Relaxed structures: P63/mmc Sr(0001) on I-42d SiO2(110)

5 cells of Sr(0001) on 3 of SiO2(110), with [1-100] along [001]; the film is strained by −1.5% and −3.0% in the plane and +0.3% along its normal. The learned potential PET-MAD placed the film on the substrate, for up to three pairs of terminations. DFT then relaxed up to 6 Å on each side of the interface, with the rest of the substrate held and the rest of the film rigid, and the same atoms of each slab alone.

The strained slab of P63/mmc Sr(0001) alone (Sr20), relaxed in r2SCAN+rVV10:
20
Lattice="-5.2997 5.0174 0 -4.4754 -10.0349 0 0 0 24" pbc="T T F"
Sr -3.879 -7.201 6.772
Sr -7.954 -6.197 6.772
Sr -5.104 -3.187 6.772
Sr -2.254 -0.176 6.772
Sr -6.329 0.827 6.772
Sr -6.215 -7.846 10.235
Sr -3.365 -4.835 10.235
Sr -7.439 -3.832 10.235
Sr -4.589 -0.821 10.235
Sr -5.814 3.193 10.235
Sr -3.871 -7.219 13.764
Sr -7.946 -6.215 13.764
Sr -5.096 -3.205 13.764
Sr -2.246 -0.194 13.764
Sr -6.321 0.809 13.764
Sr -6.199 -7.855 17.228
Sr -3.349 -4.845 17.228
Sr -7.424 -3.841 17.228
Sr -4.574 -0.831 17.228
Sr -5.799 3.183 17.228
